Relaxed surfaces of YNi6Ge4 (R-3m)

Miller indices refer to the conventional cell with roughly a = 5.1 Å, c = 19.9 Å. A slab's termination, or an adsorbate's site, needn't be the most stable one. Unless it was free, the lattice is the bulk crystal's, which may come from another functional.

A (10-14) slab (12 Ge, 18 Ni and 3 Y atoms), relaxed in RPBE:
33
Lattice="5.1941 0 0 0 8.932 0 0 0 25.6515" pbc="T T F"
Ge 2.597 7.753 8.173
Ni 2.597 1.148 8.432
Ge 0 4.24 8.644
Y 0 0.182 9.071
Ni 1.227 6.2 9.271
Ni 3.967 6.2 9.271
Ni 1.313 2.766 9.997
Ni 3.881 2.766 9.997
Ge 2.597 0.809 10.711
Ge 2.597 4.883 10.71
Ni 2.597 7.373 11.089
Ni 0 4.567 11.346
Ge 0 7.087 11.257
Ge 0 1.907 11.825
Ni 1.308 8.913 12.604
Ni 3.886 8.913 12.604
Y 2.597 3.02 12.826
Ni 1.308 6.059 13.047
Ni 3.886 6.059 13.047
Ge 0 4.134 13.826
Ni 0 1.474 14.306
Ge 0 7.886 14.395
Ni 2.597 7.6 14.562
Ge 2.597 1.158 14.941
Ge 2.597 5.232 14.941
Ni 1.313 3.275 15.654
Ni 3.881 3.275 15.654
Ni 1.227 8.773 16.38
Ni 3.967 8.773 16.38
Y 0 5.859 16.58
Ge 0 1.8 17.007
Ni 2.597 4.893 17.22
Ge 2.597 7.22 17.478

A (10-14) slab with H added as an adsorbate (24 Ge, 1 H, 36 Ni and 6 Y atoms), relaxed in RPBE with the first 34 atoms held:
67
Lattice="5.1941 8.932 0 -5.1941 8.932 0 0 0 25.6515" pbc="T T F"
Ge -2.597 7.753 6.923
Ge 2.597 7.753 6.923
Ni -2.597 10.08 7.182
Ni 2.597 10.08 7.182
Ge 0 4.24 7.394
Ge 0 13.172 7.394
Y 0 0.182 7.821
Y 0 9.114 7.821
Ni -1.227 6.2 8.021
Ni 1.227 6.2 8.021
Ni -1.227 15.132 8.021
Ni 1.227 15.132 8.021
Ni -1.313 2.766 8.747
Ni 1.313 2.766 8.747
Ni -1.313 11.698 8.747
Ni 1.313 11.698 8.747
Ge -2.597 4.883 9.46
Ge 2.597 4.883 9.46
Ge -2.597 9.741 9.461
Ge 2.597 9.741 9.461
Ni -2.597 7.373 9.839
Ni 2.597 7.373 9.839
Ge 0 7.087 10.007
Ge 0 16.019 10.007
Ni 0 4.567 10.096
Ni 0 13.499 10.096
Ge 0 1.907 10.575
Ge 0 10.839 10.575
Ni -3.886 8.913 11.354
Ni -1.308 8.913 11.354
Ni 1.308 8.913 11.354
Ni 3.886 8.913 11.354
Y -2.597 11.952 11.576
Y 2.597 11.952 11.576
Ni 1.322 6.033 11.789
Ni -1.298 6.068 11.798
Ni -1.298 14.985 11.812
Ni 1.319 14.986 11.79
Ge 0 4.142 12.591
Ge 0.004 13.066 12.564
Ni 0.006 1.475 13.042
Ni -0.022 10.38 13.076
Ge 0.008 16.813 13.136
Ge 0.001 7.841 13.157
Ni -2.607 7.598 13.308
Ni 2.577 7.598 13.279
Ge -2.576 5.23 13.691
Ge 2.601 5.24 13.737
Ge -2.558 10.084 13.696
Ge 2.569 10.075 13.657
Ni 1.33 3.231 14.365
Ni -1.327 3.258 14.392
Ni -1.301 12.237 14.401
Ni 1.304 12.207 14.389
Ni -1.217 8.738 15.138
Ni -3.955 8.8 15.125
Ni 1.224 8.754 15.118
Ni 3.98 8.792 15.062
Y 0.01 14.777 15.314
Y 0.001 5.79 15.489
Ge 0 10.725 15.742
Ge -0.023 1.806 15.756
Ni -2.627 4.883 15.968
Ni 2.467 4.878 16.042
Ge -2.62 7.218 16.233
Ge 2.652 7.235 16.159
H 1.275 4.764 17.077

A (10-14) slab with H added as an adsorbate (24 Ge, 1 H, 36 Ni and 6 Y atoms), relaxed in RPBE with the first 34 atoms held:
67
Lattice="5.1941 8.932 0 -5.1941 8.932 0 0 0 25.6515" pbc="T T F"
Ge -2.597 7.753 6.923
Ge 2.597 7.753 6.923
Ni -2.597 10.08 7.182
Ni 2.597 10.08 7.182
Ge 0 4.24 7.394
Ge 0 13.172 7.394
Y 0 0.182 7.821
Y 0 9.114 7.821
Ni -1.227 6.2 8.021
Ni 1.227 6.2 8.021
Ni -1.227 15.132 8.021
Ni 1.227 15.132 8.021
Ni -1.313 2.766 8.747
Ni 1.313 2.766 8.747
Ni -1.313 11.698 8.747
Ni 1.313 11.698 8.747
Ge -2.597 4.883 9.46
Ge 2.597 4.883 9.46
Ge -2.597 9.741 9.461
Ge 2.597 9.741 9.461
Ni -2.597 7.373 9.839
Ni 2.597 7.373 9.839
Ge 0 7.087 10.007
Ge 0 16.019 10.007
Ni 0 4.567 10.096
Ni 0 13.499 10.096
Ge 0 1.907 10.575
Ge 0 10.839 10.575
Ni -3.886 8.913 11.354
Ni -1.308 8.913 11.354
Ni 1.308 8.913 11.354
Ni 3.886 8.913 11.354
Y -2.597 11.952 11.576
Y 2.597 11.952 11.576
Ni -1.283 6.05 11.821
Ni 1.33 5.997 11.762
Ni -1.29 14.999 11.793
Ni 1.323 14.985 11.787
Ge 0.028 4.108 12.613
Ge 0.001 13.072 12.563
Ni 0.028 1.496 13.075
Ge 0.001 7.856 13.139
Ni 0.007 10.382 13.062
Ge 0.006 16.809 13.132
Ni 2.548 7.607 13.238
Ni -2.605 7.599 13.31
Ge -2.598 5.237 13.691
Ge 2.614 5.24 13.687
Ge -2.574 10.085 13.682
Ge 2.576 10.069 13.689
Ni -1.361 3.266 14.378
Ni -1.304 12.202 14.367
Ni 1.293 12.221 14.397
Ni 1.285 3.205 14.555
Ni 1.231 8.717 15.138
Ni 3.945 8.676 15.084
Ni -3.979 8.818 15.116
Ni -1.215 8.758 15.117
Y 0.013 14.794 15.333
Y -0.002 5.824 15.361
Ge 0.021 10.714 15.733
Ge -0.189 1.73 15.785
Ni -2.602 4.899 15.97
Ni 2.558 4.884 15.955
H 1.366 3.772 16.144
Ge -2.61 7.237 16.211
Ge 2.606 7.181 16.264

A (10-14) slab with H added as an adsorbate (24 Ge, 1 H, 36 Ni and 6 Y atoms), relaxed in RPBE with the first 34 atoms held:
67
Lattice="5.1941 8.932 0 -5.1941 8.932 0 0 0 25.6515" pbc="T T F"
Ge -2.597 7.753 6.923
Ge 2.597 7.753 6.923
Ni -2.597 10.08 7.182
Ni 2.597 10.08 7.182
Ge 0 4.24 7.394
Ge 0 13.172 7.394
Y 0 0.182 7.821
Y 0 9.114 7.821
Ni -1.227 6.2 8.021
Ni 1.227 6.2 8.021
Ni -1.227 15.132 8.021
Ni 1.227 15.132 8.021
Ni -1.313 2.766 8.747
Ni 1.313 2.766 8.747
Ni -1.313 11.698 8.747
Ni 1.313 11.698 8.747
Ge -2.597 4.883 9.46
Ge 2.597 4.883 9.46
Ge -2.597 9.741 9.461
Ge 2.597 9.741 9.461
Ni -2.597 7.373 9.839
Ni 2.597 7.373 9.839
Ge 0 7.087 10.007
Ge 0 16.019 10.007
Ni 0 4.567 10.096
Ni 0 13.499 10.096
Ge 0 1.907 10.575
Ge 0 10.839 10.575
Ni -3.886 8.913 11.354
Ni -1.308 8.913 11.354
Ni 1.308 8.913 11.354
Ni 3.886 8.913 11.354
Y -2.597 11.952 11.576
Y 2.597 11.952 11.576
Ni 1.308 6.041 11.802
Ni -1.312 6.052 11.788
Ni -1.308 14.973 11.802
Ni 1.312 14.984 11.788
Ge -0.002 4.14 12.582
Ge 0.002 13.072 12.582
Ni 0.011 1.458 13.055
Ge -0.001 7.848 13.149
Ni -0.011 10.39 13.055
Ge 0.001 16.78 13.149
Ni 2.597 7.631 13.247
Ni -2.597 7.596 13.289
Ge -2.597 5.234 13.701
Ge 2.597 5.255 13.727
Ge -2.597 10.076 13.692
Ge 2.597 10.086 13.674
Ni -1.31 3.263 14.402
Ni 1.315 3.268 14.375
Ni -1.315 12.2 14.375
Ni 1.31 12.195 14.402
Ni -3.964 8.743 15.123
Ni -1.23 8.743 15.123
Ni 1.218 8.769 15.094
Ni 3.976 8.769 15.094
Y 0.032 5.788 15.418
Y -0.032 14.72 15.418
Ge 0.018 1.788 15.741
Ge -0.018 10.72 15.741
Ni -2.597 4.866 15.969
Ni 2.597 4.872 16.066
Ge -2.597 7.192 16.223
Ge 2.597 7.23 16.15
H -2.597 13.337 17.512

A (10-14) slab with O added as an adsorbate (24 Ge, 36 Ni, 1 O and 6 Y atoms), relaxed in RPBE with the first 34 atoms held:
67
Lattice="5.1941 8.932 0 -5.1941 8.932 0 0 0 25.6515" pbc="T T F"
Ge -2.597 7.753 6.923
Ge 2.597 7.753 6.923
Ni -2.597 10.08 7.182
Ni 2.597 10.08 7.182
Ge 0 4.24 7.394
Ge 0 13.172 7.394
Y 0 0.182 7.821
Y 0 9.114 7.821
Ni -1.227 6.2 8.021
Ni 1.227 6.2 8.021
Ni -1.227 15.132 8.021
Ni 1.227 15.132 8.021
Ni -1.313 2.766 8.747
Ni 1.313 2.766 8.747
Ni -1.313 11.698 8.747
Ni 1.313 11.698 8.747
Ge -2.597 4.883 9.46
Ge 2.597 4.883 9.46
Ge -2.597 9.741 9.461
Ge 2.597 9.741 9.461
Ni -2.597 7.373 9.839
Ni 2.597 7.373 9.839
Ge 0 7.087 10.007
Ge 0 16.019 10.007
Ni 0 4.567 10.096
Ni 0 13.499 10.096
Ge 0 1.907 10.575
Ge 0 10.839 10.575
Ni -3.886 8.913 11.354
Ni -1.308 8.913 11.354
Ni 1.308 8.913 11.354
Ni 3.886 8.913 11.354
Y -2.597 11.952 11.576
Y 2.597 11.952 11.576
Ni -1.312 6.064 11.788
Ni 1.313 6.061 11.78
Ni -1.309 14.979 11.812
Ni 1.306 15.002 11.791
Ge 0.013 4.171 12.593
Ge 0.004 13.07 12.574
Ni -0.004 1.524 12.985
Ni -0.036 10.417 13.05
Ge 0.017 7.87 13.162
Ge -0.032 16.829 13.152
Ni -2.597 7.612 13.292
Ni 2.577 7.588 13.294
Ge 2.559 5.223 13.715
Ge -2.617 5.254 13.697
Ge -2.576 10.082 13.683
Ge 2.663 10.079 13.728
Ni 1.319 3.201 14.375
Ni -1.308 3.336 14.391
Ni -1.303 12.227 14.425
Ni 1.318 12.187 14.389
Ni -1.218 8.741 15.122
Ni -4.008 8.79 15.075
Ni 3.899 8.646 15.203
Ni 1.265 8.751 15.158
Y -0.079 14.789 15.343
Y 0.013 5.894 15.517
Ge -0.118 1.752 15.696
Ge 0.012 10.702 15.737
Ni 2.634 4.779 15.985
Ni -2.662 4.913 15.963
Ge -2.666 7.241 16.206
Ge 2.558 7.431 16.728
O 1.49 5.857 17.078

A (10-14) slab (24 Ge, 36 Ni and 6 Y atoms), relaxed in RPBE with the first 34 atoms held:
66
Lattice="5.1941 8.932 0 -5.1941 8.932 0 0 0 25.6515" pbc="T T F"
Ge -2.597 7.753 6.923
Ge 2.597 7.753 6.923
Ni -2.597 10.08 7.182
Ni 2.597 10.08 7.182
Ge 0 4.24 7.394
Ge 0 13.172 7.394
Y 0 0.182 7.821
Y 0 9.114 7.821
Ni -1.227 6.2 8.021
Ni 1.227 6.2 8.021
Ni -1.227 15.132 8.021
Ni 1.227 15.132 8.021
Ni -1.313 2.766 8.747
Ni 1.313 2.766 8.747
Ni -1.313 11.698 8.747
Ni 1.313 11.698 8.747
Ge -2.597 4.883 9.46
Ge 2.597 4.883 9.46
Ge -2.597 9.741 9.461
Ge 2.597 9.741 9.461
Ni -2.597 7.373 9.839
Ni 2.597 7.373 9.839
Ge 0 7.087 10.007
Ge 0 16.019 10.007
Ni 0 4.567 10.096
Ni 0 13.499 10.096
Ge 0 1.907 10.575
Ge 0 10.839 10.575
Ni -3.886 8.913 11.354
Ni -1.308 8.913 11.354
Ni 1.308 8.913 11.354
Ni 3.886 8.913 11.354
Y -2.597 11.952 11.576
Y 2.597 11.952 11.576
Ni -1.316 6.058 11.789
Ni 1.298 6.069 11.809
Ni -1.308 14.994 11.799
Ni 1.305 14.998 11.801
Ge -0.001 4.141 12.58
Ge 0.001 13.072 12.58
Ni 0.003 1.48 13.051
Ge 0.002 7.89 13.147
Ni -0.001 10.411 13.053
Ge -0.001 16.821 13.147
Ni -2.592 7.606 13.306
Ni 2.601 7.607 13.31
Ge -2.596 5.235 13.693
Ge 2.598 5.239 13.693
Ge -2.597 10.097 13.7
Ge 2.601 10.089 13.691
Ni -1.311 3.275 14.406
Ni 1.313 3.283 14.403
Ni -1.311 12.214 14.406
Ni 1.316 12.205 14.404
Ni -3.966 8.765 15.128
Ni -1.224 8.77 15.129
Ni 1.231 8.774 15.136
Ni 3.969 8.776 15.14
Y 0.005 5.865 15.337
Y -0.003 14.796 15.337
Ge 0.011 1.802 15.754
Ge -0.001 10.735 15.755
Ni -2.598 4.892 15.969
Ni 2.595 4.893 15.971
Ge -2.594 7.218 16.233
Ge 2.599 7.222 16.24
